Relaxed crystal structures

Ti2AsS (P-6m2), relaxed in r2SCAN:
{"group": "P-6m2", "cell": {"a": 3.451, "c": 6.34}, "sites": [["Ti", "2g", 0, 0, 0.2574], ["As", "1c", "1/3", "2/3", 0], ["S", "1f", "2/3", "1/3", 0.5]]}

Ti2PSe (P-6m2), relaxed in r2SCAN:
{"group": "P-6m2", "cell": {"a": 3.483, "c": 6.366}, "sites": [["Ti", "2g", 0, 0, 0.2346], ["P", "1c", "1/3", "2/3", 0], ["Se", "1f", "2/3", "1/3", 0.5]]}

Hf2Ti3N4 (P-3m1), relaxed in revTPSS:
{"group": "P-3m1", "cell": {"a": 3.091, "c": 12.419}, "sites": [["Hf", "2d", "1/3", "2/3", 0.2048], ["Ti", "1a", 0, 0, 0], ["Ti", "2d", "1/3", "2/3", 0.5947], ["N", "2c", 0, 0, 0.3123], ["N", "2d", "1/3", "2/3", 0.9028]]}
